Relaxed structures from a DFT study of these cases:
- Mo(CO)6 adsorbed on a full inhibitor layer of butyltrihydroxysilane (bound by Si(nBu)(OH)3 → SiC4H11O3* + ½ H2; 5.4 per nm²) on bare W(110)
- the reaction [C4H11O3Si]* + Mo(CO)6 → [C4H11O3Si]Mo(CO)5* + CO at a full inhibitor layer of butyltrihydroxysilane (bound by Si(nBu)(OH)3 → SiC4H11O3* + ½ H2; 5.4 per nm²) on bare W(110)
- the reaction Mo(CO)6 → Mo(CO)5* + CO* at a full inhibitor layer of butyltrihydroxysilane (bound by Si(nBu)(OH)3 → SiC4H11O3* + ½ H2; 5.4 per nm²) on bare W(110)
- Mo(CO)6 adsorbed on a full inhibitor layer of butyltrihydroxysilane (bound by Si(nBu)(OH)3 → SiC4H11O3* + ½ H2; 5.4 per nm²), less one molecule per cell, on bare W(110)
- the reaction Mo(CO)6 → Mo(CO)5* + CO* at a full inhibitor layer of butyltrihydroxysilane (bound by Si(nBu)(OH)3 → SiC4H11O3* + ½ H2; 5.4 per nm²), less one molecule per cell, on bare W(110)
- the reaction [C4H11O3Si]* + Mo(CO)6 → [C4H11O3Si]Mo(CO)5* + CO at a full inhibitor layer of butyltrihydroxysilane (bound by Si(nBu)(OH)3 → SiC4H11O3* + ½ H2; 5.4 per nm²), less one molecule per cell, on bare W(110)

They can include metastable forms and reference structures, such as a clean host or a free molecule. Learned potentials proposed many of the starting structures, and made any amorphous part.

A slab (C34H77MoO27Si7W84), relaxed in r2SCAN+rVV10 with the first 42 atoms held:
230
Lattice="12.9382 0 0 -5.9863 11.47 0 0 0 32.5" pbc="T T F"
W 3.862 0.273 6
W 11.586 0.819 6
W 6.373 1.365 6
W 1.159 1.912 6
W 8.883 2.458 6
W 3.669 3.004 6
W -1.545 3.55 6
W 6.179 4.096 6
W 0.965 4.643 6
W 8.69 5.189 6
W 3.476 5.735 6
W -1.738 6.281 6
W 5.986 6.827 6
W 0.772 7.374 6
W 8.497 7.92 6
W 3.283 8.466 6
W -1.931 9.012 6
W 5.793 9.558 6
W 0.579 10.104 6
W -4.635 10.651 6
W 3.09 11.197 6
W 0 0 8.235
W 7.724 0.546 8.235
W 2.51 1.092 8.235
W 10.235 1.639 8.235
W 5.021 2.185 8.235
W -0.193 2.731 8.235
W 7.531 3.277 8.235
W 2.317 3.823 8.235
W 10.042 4.37 8.235
W 4.828 4.916 8.235
W -0.386 5.462 8.235
W 7.338 6.008 8.235
W 2.124 6.554 8.235
W -3.09 7.101 8.235
W 4.635 7.647 8.235
W -0.579 8.193 8.235
W 7.145 8.739 8.235
W 1.931 9.285 8.235
W -3.283 9.832 8.235
W 4.441 10.378 8.235
W -0.772 10.924 8.235
W 11.585 0.808 10.45
W 3.851 0.255 10.469
W 6.387 1.367 10.467
W 1.168 1.923 10.451
W 8.895 2.466 10.469
W 3.679 3 10.456
W -1.536 3.552 10.469
W 6.19 4.098 10.465
W 0.979 4.659 10.456
W 8.695 5.19 10.478
W 3.48 5.741 10.466
W -1.743 6.28 10.475
W 5.982 6.83 10.465
W 0.763 7.378 10.478
W 8.499 7.925 10.487
W 3.271 8.473 10.464
W -1.946 8.995 10.489
W 5.774 9.548 10.454
W 0.571 10.102 10.474
W -4.637 10.643 10.469
W 3.087 11.202 10.49
W 12.926 0.02 12.574
W 7.757 0.567 12.636
W 2.511 1.077 12.641
W 5.052 2.152 12.598
W -0.159 2.707 12.56
W 4.843 4.896 12.631
W 7.275 6.024 12.638
W 2.147 6.563 12.649
W 7.102 8.793 12.638
W -0.779 10.898 12.63
W 10.293 1.675 12.717
W 7.539 3.308 12.708
W 2.351 3.794 12.654
W 10.073 4.371 12.662
W -0.322 5.427 12.664
W -3.131 7.094 12.742
W 4.613 7.654 12.696
W -0.631 8.153 12.661
W 1.879 9.276 12.71
W 4.416 10.41 12.661
W -3.325 9.837 12.767
O 10.36 1.754 14.835
O 7.382 3.273 14.824
O 0.065 5.046 14.826
O 4.65 7.568 14.784
O 1.763 9.332 14.818
O 2.692 1.169 14.925
O 5.13 2.034 14.894
O 2.436 3.791 14.859
O 10.197 4.347 14.889
O 4.886 4.639 14.91
O 7.084 6.223 14.852
O 2.254 6.473 14.898
H 8.078 6.523 14.939
O -3.462 6.873 14.882
O 7.018 8.808 14.885
O -3.424 9.931 14.886
O 4.111 10.515 14.909
O -0.571 10.911 14.903
O 7.943 0.723 14.994
H 7.735 1.714 15.022
H 3.929 4.313 14.991
H -1.688 8.76 15.008
H 5.686 0.359 15.102
H 4.196 1.785 15.11
H 2.294 2.062 15.099
H 10.22 3.376 15.134
H 3.167 6.831 15.095
O -0.768 8.407 15.055
H 7.968 8.929 15.123
H 3.419 9.82 15.054
H 12.789 0.277 15.231
Si 5.91 3.424 15.44
Si 1.602 5.045 15.443
Si 6.127 7.483 15.4
Si 9.55 0.527 15.469
H -0.586 5.412 15.496
Si 0.337 9.626 15.468
Si -3.81 11.239 15.748
Si -2.94 5.689 15.844
H -1.185 7.041 16.055
C 0.408 0.133 16.173
O -1.47 6.182 16.441
H 6.893 10.737 16.652
H 0.951 2.173 16.775
H -0.75 1.82 16.875
C 0.239 1.385 17.059
H 7.923 5.521 17.071
H 3.74 2.88 17.196
C 6.073 7.389 17.25
H -2.182 10.689 17.162
O -2.982 11.22 17.171
C 9.724 0.371 17.311
C 5.857 3.357 17.292
C 1.43 5.047 17.295
C 8.958 5.274 17.312
C 0.376 9.752 17.333
H 8.96 4.187 17.441
H 10.761 0.048 17.461
H 0.381 4.825 17.515
H 5.724 6.374 17.493
H 1.263 7.18 17.514
H 4.214 8.49 17.473
H 5.398 0.227 17.569
H 7.134 0.274 17.568
H 6.294 2.393 17.582
H 7.092 7.452 17.647
H 3.136 10.981 17.634
H 6.494 4.119 17.744
H 2.005 4.219 17.715
H 4.103 4.509 17.732
H -0.441 9.13 17.725
H 1.294 9.272 17.692
C 4.425 3.465 17.825
H 2.884 6.577 17.754
H 10.108 2.402 17.926
H 5.644 9.404 17.894
C 0.298 11.163 17.93
C 1.83 6.361 17.968
C 5.19 8.409 17.968
H 8.425 1.946 18.067
C 9.447 1.573 18.211
H -3.431 7.032 18.471
C 0.393 1.096 18.552
C 9.386 5.95 18.616
H 1.397 0.706 18.745
H 12.635 0.291 18.821
H -2.559 5.585 18.899
H -0.838 2.77 19.185
H 4.45 1.932 19.325
C 4.241 3.005 19.268
H 0.893 3.081 19.275
O -4.694 9.352 19.292
C 0.128 2.316 19.423
H -0.461 7.027 19.383
C 4.986 8.059 19.438
H 3.186 3.116 19.543
C 1.607 6.38 19.48
H 4.463 7.097 19.505
C 0.285 11.174 19.458
H -0.276 5.291 19.601
H 7.475 6.228 19.573
C 9.664 1.243 19.684
H 3.247 9.314 19.736
H -1.874 11.099 19.676
H 6.396 0.736 19.806
H 10.699 0.917 19.815
H 8.152 4.631 19.758
C 8.412 5.692 19.757
H -1.091 9.524 19.844
H 1.154 10.619 19.828
H 9.043 0.383 19.949
H 2.186 5.57 19.941
C 0.141 6.26 19.879
H 2.013 7.313 19.884
H 5.963 7.899 19.908
H 6.17 3.587 20.077
C -0.987 10.59 20.063
H 4.934 4.834 20.21
C 4.221 9.127 20.199
H 4.766 10.073 20.189
C 5.108 3.755 20.267
H 9.956 3.28 20.365
C -4.723 9.69 20.384
H 0.119 2.063 20.486
C 9.367 2.396 20.625
H 8.311 2.675 20.579
H 0.012 6.377 20.957
C 8.985 6.079 21.11
H -3.708 7.143 21.133
H -0.981 10.697 21.149
H 4.048 8.846 21.24
H 4.898 3.435 21.289
H 9.909 5.532 21.315
H 9.595 2.136 21.659
O 2.852 1.434 21.767
H 8.286 5.876 21.923
C 2.291 0.46 21.974
O 11.453 0.377 22.291
C 6.447 11.26 22.263
Mo -4.738 10.208 22.379
C -2.985 9.17 22.671
C 7.066 8.536 22.755
O -2.013 8.607 22.875
O 6.396 7.632 22.952
C -4.706 10.653 24.38
O -4.679 10.896 25.496

A slab (C34H77MoO27Si7W84), relaxed in r2SCAN+rVV10 with the first 42 atoms held:
230
Lattice="12.9382 0 0 -5.9863 11.47 0 0 0 32.5" pbc="T T F"
W 3.862 0.273 6
W 11.586 0.819 6
W 6.373 1.365 6
W 1.159 1.912 6
W 8.883 2.458 6
W 3.669 3.004 6
W -1.545 3.55 6
W 6.179 4.096 6
W 0.965 4.643 6
W 8.69 5.189 6
W 3.476 5.735 6
W -1.738 6.281 6
W 5.986 6.827 6
W 0.772 7.374 6
W 8.497 7.92 6
W 3.283 8.466 6
W -1.931 9.012 6
W 5.793 9.558 6
W 0.579 10.104 6
W -4.635 10.651 6
W 3.09 11.197 6
W 0 0 8.235
W 7.724 0.546 8.235
W 2.51 1.092 8.235
W 10.235 1.639 8.235
W 5.021 2.185 8.235
W -0.193 2.731 8.235
W 7.531 3.277 8.235
W 2.317 3.823 8.235
W 10.042 4.37 8.235
W 4.828 4.916 8.235
W -0.386 5.462 8.235
W 7.338 6.008 8.235
W 2.124 6.554 8.235
W -3.09 7.101 8.235
W 4.635 7.647 8.235
W -0.579 8.193 8.235
W 7.145 8.739 8.235
W 1.931 9.285 8.235
W -3.283 9.832 8.235
W 4.441 10.378 8.235
W -0.772 10.924 8.235
W 3.87 0.252 10.449
W 3.279 8.487 10.441
W -4.58 10.605 10.39
W 11.575 0.836 10.46
W 6.369 1.38 10.468
W 1.158 1.894 10.46
W 8.852 2.483 10.468
W 3.652 3.013 10.463
W -1.565 3.553 10.508
W 6.17 4.107 10.469
W 0.946 4.627 10.493
W 8.689 5.176 10.483
W 3.468 5.748 10.459
W -1.74 6.279 10.467
W 5.977 6.814 10.46
W 0.776 7.4 10.459
W 8.511 7.897 10.477
W -1.92 9.002 10.477
W 5.786 9.546 10.459
W 0.587 10.121 10.476
W 3.086 11.215 10.494
W -5.805 11.252 12.539
W 2.519 1.046 12.625
W 4.955 2.182 12.605
W 2.193 6.624 12.631
W -0.598 8.242 12.632
W 7.156 8.685 12.62
W 4.49 10.381 12.618
W 7.678 0.573 12.688
W 7.457 3.341 12.733
W 2.296 3.856 12.664
W 10.049 4.409 12.74
W 4.788 4.916 12.684
W -0.37 5.511 12.696
W 7.289 5.996 12.702
W -3.103 7.091 12.669
W 4.632 7.654 12.699
W 1.933 9.329 12.748
W -0.78 10.955 12.659
W 9.998 1.758 12.778
W -3.256 9.805 12.788
W -0.223 2.417 12.856
C 11.541 0.646 13.505
C 1.121 1.689 14.138
C -0.36 3.987 14.071
O 5.828 11.103 14.367
O 7.129 6.248 14.739
O 0.132 6.31 14.65
O 2.386 6.554 14.726
O 4.67 7.579 14.698
O 1.689 9.377 14.731
O 2.099 1.288 14.821
O 4.805 2.197 14.835
O 7.121 3.292 14.79
O 4.794 4.799 14.771
O -0.786 8.514 14.835
O -3.183 9.738 14.795
O 7.715 0.828 14.861
H 7.321 1.757 14.923
O 2.338 4.098 14.866
H 8.483 6.871 14.862
O -3.442 6.954 14.92
O 6.985 8.741 14.888
H -1.722 8.835 14.895
O -0.523 10.981 14.857
H 3.294 4.419 14.956
O 9.953 4.419 14.957
H 3.307 6.793 15.006
O 10.018 1.982 15.094
H 3.864 2.093 15.073
H 6.574 9.609 15.07
H 9.866 3.403 15.197
H -0.659 6.344 15.256
Si 5.644 3.566 15.41
O -0.081 4.095 15.375
Si 1.303 5.352 15.429
Si 6.12 7.365 15.376
H -1.171 11.447 15.449
Si 0.282 9.645 15.466
H 3 10.169 15.459
Si 9.08 0.882 15.877
O 3.579 10.809 15.926
Si 9.907 5.717 15.956
Mo -0.864 2.178 16.341
Si -3.235 10.066 16.373
O -1.573 6.246 16.505
O -2.357 11.461 16.614
H -1.685 7.197 16.734
H 3.091 0.738 16.936
O -2.317 8.837 17.052
H -5.262 11.112 17.138
C 0.799 2.019 17.22
H 7.809 5.366 17.155
C 1.587 5.833 17.193
H 1.373 6.909 17.178
C 5.967 7.178 17.201
C 11.626 0.571 17.288
C 5.585 3.407 17.262
H 2.679 5.794 17.29
C 0.573 9.509 17.302
H 7.362 1.423 17.398
H 5.707 2.325 17.409
H 3.423 3.547 17.358
C 8.862 5.399 17.433
H 5.813 6.112 17.403
H 7.523 9.391 17.362
H 1.668 9.485 17.399
C -4.717 10.223 17.447
C 8.447 1.531 17.498
H 8.611 2.612 17.513
H 0.247 8.484 17.52
H 3.884 7.636 17.573
H 4.916 9.044 17.578
H 6.459 3.855 17.741
H 9.128 4.381 17.736
H 6.933 7.414 17.657
O 1.834 1.845 17.761
C -1.476 2.996 17.941
C 4.871 7.997 17.886
C 4.288 3.816 17.969
H -2.225 8.922 18.008
O 5.455 11.132 17.996
H 4.26 4.904 18.083
H -1.036 10.687 18.189
H 0.532 11.403 18.314
C 0.948 5.211 18.425
H -0.137 5.323 18.375
H 8.849 7.349 18.388
C 0.009 10.45 18.373
H 1.137 4.136 18.459
C 9.104 6.313 18.638
C 8.853 0.936 18.846
H 2.732 11.319 18.831
H -2.767 6.31 18.886
C -4.221 10.366 18.905
H -3.339 11.017 18.942
H 9.912 1.1 19.032
O 11.098 3.463 18.952
H 4.264 2.085 19.241
C 4.126 3.169 19.346
H -3.887 9.383 19.262
H -0.721 7.925 19.365
C 4.998 7.908 19.403
H 0.402 0.414 19.591
H 7.249 5.821 19.608
H 3.095 3.306 19.682
C 1.465 5.843 19.713
H 1.309 6.927 19.672
H 4.885 6.861 19.712
H 6.018 8.194 19.684
H 2.551 5.703 19.777
C 0.154 9.888 19.788
H 6.997 1.396 19.86
C 8.312 5.878 19.864
H 2.979 8.508 19.863
H 1.186 9.562 19.947
H 4.147 9.833 19.886
C -5.218 10.91 19.924
C 8.075 1.545 20.004
H 8.233 2.63 19.992
H 6.843 10.259 19.972
H 6.124 3.637 20.078
H 8.623 4.863 20.134
C -0.805 8.741 20.09
C 3.999 8.782 20.141
H -1.842 9.094 20.098
C 5.083 3.72 20.394
H -0.024 10.693 20.508
H 4.879 4.777 20.587
H 8.155 7.822 20.812
C 0.79 5.269 20.95
H -0.292 5.422 20.908
H 0.956 4.19 21.019
C 8.506 6.813 21.048
H -0.614 8.302 21.071
H 4.088 8.676 21.224
H 2.258 0.266 21.263
H 4.984 3.187 21.341
H -3.376 6.885 21.322
C -4.573 11.042 21.297
C 8.506 0.981 21.35
H 2.366 11.37 21.39
H 9.569 1.169 21.522
H -4.196 10.08 21.656
H 1.165 5.727 21.867
H 7.956 6.471 21.926
H -5.282 11.418 22.036
H 7.949 1.43 22.175

A slab (C28H77O21Si7W84), relaxed in r2SCAN+rVV10 with the first 42 atoms held:
217
Lattice="12.9382 0 0 -5.9863 11.47 0 0 0 30" pbc="T T F"
W 3.862 0.273 6
W 11.586 0.819 6
W 6.373 1.365 6
W 1.159 1.912 6
W 8.883 2.458 6
W 3.669 3.004 6
W -1.545 3.55 6
W 6.179 4.096 6
W 0.965 4.643 6
W 8.69 5.189 6
W 3.476 5.735 6
W -1.738 6.281 6
W 5.986 6.827 6
W 0.772 7.374 6
W 8.497 7.92 6
W 3.283 8.466 6
W -1.931 9.012 6
W 5.793 9.558 6
W 0.579 10.104 6
W -4.635 10.651 6
W 3.09 11.197 6
W 0 0 8.235
W 7.724 0.546 8.235
W 2.51 1.092 8.235
W 10.235 1.639 8.235
W 5.021 2.185 8.235
W -0.193 2.731 8.235
W 7.531 3.277 8.235
W 2.317 3.823 8.235
W 10.042 4.37 8.235
W 4.828 4.916 8.235
W -0.386 5.462 8.235
W 7.338 6.008 8.235
W 2.124 6.554 8.235
W -3.09 7.101 8.235
W 4.635 7.647 8.235
W -0.579 8.193 8.235
W 7.145 8.739 8.235
W 1.931 9.285 8.235
W -3.283 9.832 8.235
W 4.441 10.378 8.235
W -0.772 10.924 8.235
W 11.585 0.808 10.449
W 1.167 1.925 10.449
W 3.854 0.26 10.468
W 6.388 1.372 10.464
W 8.896 2.465 10.469
W 3.675 3 10.454
W -1.539 3.551 10.472
W 6.19 4.102 10.471
W 0.973 4.659 10.458
W 8.694 5.185 10.478
W 3.478 5.738 10.464
W -1.744 6.278 10.477
W 5.985 6.828 10.471
W 0.761 7.378 10.473
W 8.494 7.921 10.494
W 3.269 8.473 10.46
W -1.947 8.999 10.485
W 5.781 9.544 10.463
W 0.575 10.104 10.468
W -4.635 10.643 10.472
W 3.09 11.203 10.487
W 12.926 0.013 12.573
W 7.757 0.567 12.64
W 5.04 2.154 12.608
W -0.163 2.707 12.562
W 4.846 4.889 12.633
W 2.128 6.559 12.644
W -0.621 8.151 12.646
W -0.757 10.914 12.607
W 2.494 1.086 12.652
W 10.292 1.672 12.717
W 7.543 3.308 12.706
W 2.35 3.8 12.655
W 10.065 4.378 12.666
W -0.329 5.417 12.676
W 7.28 6.032 12.691
W -3.123 7.102 12.696
W 4.591 7.645 12.675
W 7.111 8.795 12.667
W 1.874 9.286 12.701
W 4.417 10.404 12.655
W -3.306 9.841 12.757
O 2.574 1.162 14.846
O 10.352 1.746 14.837
O 5.069 2.069 14.849
O 7.422 3.266 14.802
O 2.489 3.804 14.836
O 7.101 6.247 14.801
O 4.55 7.475 14.753
O 1.731 9.38 14.814
O 10.119 4.345 14.944
O 4.914 4.592 14.932
O 0.105 4.969 14.904
O 2.236 6.495 14.864
H 8.427 6.8 14.923
O -3.118 10.079 14.901
O 4.113 10.482 14.928
O -0.682 10.879 14.942
O 7.937 0.705 14.988
H 7.746 1.701 15.005
H 3.952 4.251 14.999
O -3.476 6.915 14.961
H 3.181 6.853 15.026
O -0.741 8.316 15.015
H -1.684 8.597 14.979
O 6.832 8.772 14.953
H 6.243 9.542 15.007
H -1.676 10.595 14.976
H 5.297 1.143 15.081
H 2.505 2.114 15.112
H 3.391 9.809 15.052
H 12.729 0.109 15.232
H 10.152 3.367 15.162
Si 5.943 3.371 15.423
Si 1.663 5.053 15.448
Si 6.034 7.334 15.375
Si 9.542 0.51 15.455
Si 0.292 9.601 15.457
H -0.559 5.34 15.556
Si -3.816 11.283 15.741
Si -2.959 5.672 15.904
H -1.147 7.001 15.974
C 0.375 0.006 16.163
O -1.471 6.17 16.396
H 6.939 10.604 16.698
H -0.781 1.738 16.765
H 0.933 2.035 16.786
C 0.176 1.275 17.026
H 7.948 5.424 17.19
C 5.889 7.23 17.224
O -3.08 11.374 17.214
C 9.705 0.38 17.297
C 6.039 3.196 17.265
C 1.853 5.069 17.301
C 0.301 9.589 17.325
H -2.163 11.091 17.265
H 6.579 2.249 17.405
H 2.851 5.514 17.441
H 3.824 7.855 17.412
H 10.724 0.026 17.485
C 9.006 5.455 17.454
H 5.7 6.184 17.503
H 4.97 9.166 17.542
H 4.07 2.368 17.635
H 1.957 4.031 17.635
H -0.561 8.973 17.618
H 1.181 9.013 17.636
H 3.074 11.029 17.635
H 6.697 3.959 17.691
H 6.858 7.489 17.664
H 5.467 0.103 17.764
H 8.496 2.106 17.809
H 0.683 6.815 17.823
C 4.804 8.121 17.832
H 10.215 2.388 17.86
H 9.238 4.486 17.91
H 1.194 11.454 17.948
H 4.207 4.081 17.975
H -3.873 7.558 17.981
C 9.445 1.647 18.106
C 4.739 3.131 18.058
C 0.271 10.899 18.122
H -0.106 5.305 18.176
C 0.865 5.805 18.204
C 0.224 0.99 18.524
C 9.282 6.589 18.453
H -2.587 6.616 18.693
H 12.382 0.26 18.773
H 1.176 0.512 18.769
H -0.892 2.759 19.115
H 0.857 2.949 19.182
C 0.042 2.247 19.362
C 4.749 8.026 19.352
C 4.983 2.824 19.531
H 7.419 6.383 19.515
H 2.68 8.634 19.537
H -1.588 9.264 19.492
C 9.426 1.416 19.613
H 5.626 1.941 19.601
H 4.599 6.976 19.635
C 0.086 10.661 19.623
C 1.329 5.902 19.652
H 2.314 6.379 19.689
C 8.486 6.473 19.748
H 3.833 9.95 19.746
H -2.062 10.943 19.732
H 8.657 0.671 19.846
H 5.723 8.312 19.765
H 10.38 0.976 19.923
H 3.109 1.794 19.859
H 5.555 3.648 19.977
C 3.655 8.893 19.958
H 0.83 9.927 19.953
C -1.314 10.192 19.999
H 8.206 3.138 20.099
H 1.462 4.895 20.058
H 0.189 7.683 20.132
H 6.298 0.111 20.17
H 9.943 3.434 20.213
H 8.447 8.599 20.179
C 3.7 2.593 20.315
H 3.083 3.493 20.327
H 8.765 5.545 20.256
H 0.029 2.024 20.431
C 9.159 2.692 20.396
H -0.635 6.177 20.528
C 0.341 6.671 20.518
C 8.718 7.66 20.672
H -3.168 7.735 20.956
H 3.589 8.775 21.041
H -1.394 10.008 21.072
H 3.902 2.314 21.351
H 9.123 2.51 21.472
H 0.683 6.756 21.551
H 8.13 7.581 21.588

A slab (C34H77MoO27Si7W84), relaxed in r2SCAN+rVV10 with the first 42 atoms held:
230
Lattice="12.9382 0 0 -5.9863 11.47 0 0 0 32.5" pbc="T T F"
W 3.862 0.273 6
W 11.586 0.819 6
W 6.373 1.365 6
W 1.159 1.912 6
W 8.883 2.458 6
W 3.669 3.004 6
W -1.545 3.55 6
W 6.179 4.096 6
W 0.965 4.643 6
W 8.69 5.189 6
W 3.476 5.735 6
W -1.738 6.281 6
W 5.986 6.827 6
W 0.772 7.374 6
W 8.497 7.92 6
W 3.283 8.466 6
W -1.931 9.012 6
W 5.793 9.558 6
W 0.579 10.104 6
W -4.635 10.651 6
W 3.09 11.197 6
W 0 0 8.235
W 7.724 0.546 8.235
W 2.51 1.092 8.235
W 10.235 1.639 8.235
W 5.021 2.185 8.235
W -0.193 2.731 8.235
W 7.531 3.277 8.235
W 2.317 3.823 8.235
W 10.042 4.37 8.235
W 4.828 4.916 8.235
W -0.386 5.462 8.235
W 7.338 6.008 8.235
W 2.124 6.554 8.235
W -3.09 7.101 8.235
W 4.635 7.647 8.235
W -0.579 8.193 8.235
W 7.145 8.739 8.235
W 1.931 9.285 8.235
W -3.283 9.832 8.235
W 4.441 10.378 8.235
W -0.772 10.924 8.235
W 11.584 0.809 10.448
W 3.279 8.475 10.445
W 3.845 0.249 10.476
W 6.386 1.365 10.46
W 1.163 1.926 10.453
W 8.893 2.466 10.467
W 3.67 2.997 10.454
W -1.539 3.553 10.471
W 6.189 4.1 10.469
W 0.973 4.66 10.458
W 8.695 5.183 10.473
W 3.482 5.735 10.463
W -1.741 6.282 10.48
W 5.99 6.83 10.466
W 0.764 7.378 10.466
W 8.501 7.929 10.501
W -1.947 9 10.479
W 5.788 9.549 10.459
W 0.569 10.101 10.466
W -4.635 10.645 10.477
W 3.091 11.203 10.48
W -0.006 0.021 12.585
W 7.75 0.559 12.625
W 5.044 2.145 12.59
W -0.169 2.718 12.562
W 4.838 4.888 12.628
W 2.146 6.576 12.623
W 4.422 10.409 12.649
W -0.765 10.887 12.632
W 2.498 1.093 12.667
W 10.277 1.672 12.715
W 7.529 3.305 12.71
W 2.324 3.817 12.679
W 10.07 4.364 12.664
W -0.336 5.439 12.684
W 7.278 6.017 12.687
W -3.114 7.098 12.695
W 4.617 7.66 12.671
W -0.618 8.159 12.657
W 7.121 8.799 12.676
W 1.897 9.282 12.687
W -3.309 9.855 12.864
O 7.077 6.197 14.742
O 4.613 7.545 14.715
O 1.809 9.326 14.723
O 2.69 1.178 14.824
O 10.258 1.729 14.808
O 5.046 1.983 14.811
O 7.324 3.212 14.798
O 2.387 3.93 14.808
O 2.277 6.594 14.825
O -3.254 10.076 14.824
O 7.897 0.679 14.949
H 4.057 1.707 14.931
O 10.217 4.296 14.891
O 4.876 4.587 14.936
O 0.057 5.286 14.907
H 8.448 6.697 14.894
O -3.46 6.79 14.949
O -0.633 8.277 14.91
O 6.927 8.738 14.92
O 4.129 10.525 14.874
O -0.507 10.806 14.896
H -5.778 11.445 14.918
H 7.686 1.673 14.993
H 3.898 4.315 15.007
H 3.214 6.938 15.01
H 3.515 9.773 15.05
H 2.216 1.994 15.076
H 10.214 3.312 15.105
H -1.572 8.448 15.113
H 5.688 0.239 15.188
Si 5.849 3.317 15.437
Si 6.08 7.339 15.372
H 7.786 8.829 15.385
Si 9.486 0.49 15.481
Si 1.62 5.211 15.454
Si 0.39 9.503 15.451
H -0.557 5.712 15.566
H 0.615 2.348 15.788
Si 9.89 5.527 15.937
C 0.494 0.167 15.979
Si -3.661 11.153 16.021
H 11.973 1.726 16.066
C 0.074 1.581 16.363
H 6.84 10.92 16.544
O -1.635 5.978 16.645
H 3.863 1.16 16.827
H 7.693 5.23 16.853
O 3.441 0.334 17.066
O -4.284 8.605 17.053
H 8.752 3.914 17.237
C 8.693 5.009 17.221
C 5.892 7.044 17.186
C 9.674 0.263 17.31
H 3.681 3.035 17.274
C 5.855 3.035 17.269
C 1.869 5.103 17.28
H 5.83 5.952 17.288
C 0.592 9.382 17.283
H 10.756 0.099 17.417
H 6.128 1.973 17.367
H 2.943 5.312 17.358
H -1.676 6.628 17.365
H 1.637 9.068 17.419
C -3.93 9.691 17.431
H 1.797 4.029 17.481
H 3.757 7.324 17.465
H 3.255 10.749 17.54
H -0.006 8.532 17.624
H 6.646 0.037 17.658
H -0.398 3.941 17.689
H 6.816 7.33 17.7
H 6.647 3.578 17.78
H 4.71 8.744 17.826
C 0.195 1.865 17.851
C 4.699 7.656 17.919
H 9.445 2.296 18.043
H 11.229 2.846 18.038
C 4.509 3.287 17.951
H 1.243 2.014 18.134
H 4.413 4.363 18.121
C 0.303 10.602 18.164
C -0.662 3.051 18.257
H 0.082 5.816 18.299
H -0.777 10.725 18.275
H -0.127 0.975 18.399
C 9.226 1.276 18.369
C 1.165 5.847 18.416
H 1.446 6.903 18.402
H 8.141 1.239 18.502
C 8.894 5.569 18.629
H 8.804 6.657 18.604
O -1.872 7.756 18.928
H 9.909 5.349 18.982
H 4.418 1.487 19.111
O 6.051 9.965 19.228
C 4.295 2.56 19.274
H -0.582 3.28 19.321
H 6.878 5.262 19.286
C -2.643 8.532 19.32
C 4.731 7.259 19.394
C 7.179 9.821 19.418
H 2.065 10.452 19.362
H 4.581 6.174 19.464
C 0.985 10.511 19.527
H 11 1.046 19.555
H 3.253 2.702 19.578
H 7.957 3.928 19.635
C 7.89 5.019 19.627
C 9.918 1.027 19.709
H 1.432 4.127 19.661
C 1.523 5.212 19.764
H 5.737 7.439 19.785
H 0.699 8.386 19.814
H 2.703 7.835 19.865
Mo -3.802 10.094 19.887
H 9.691 0.012 20.046
H 2.578 5.401 19.989
H 0.807 11.435 20.086
H 6.254 2.783 20.186
C 3.71 7.979 20.253
H 3.909 9.052 20.273
C 1.469 0.456 20.392
C 5.211 3.033 20.391
C 0.57 9.315 20.366
H 9.838 3.041 20.504
H 5.149 4.117 20.518
H -0.411 5.516 20.692
H -0.474 9.359 20.667
C -2.192 10.996 20.714
O 1.151 1.486 20.801
C 9.547 2.027 20.792
C 0.648 5.666 20.923
H 8.472 2.03 20.987
C 8.098 5.565 21.03
H 7.997 6.653 21.043
H 0.786 6.722 21.154
H 4.943 2.567 21.337
H 3.721 7.616 21.283
H 1.174 9.251 21.273
O 4.543 0.116 21.363
H 9.097 5.326 21.403
H 10.054 1.794 21.73
H 7.372 5.151 21.733
C -4.171 9.378 21.68
H 0.876 5.096 21.826
O -4.408 8.906 22.704
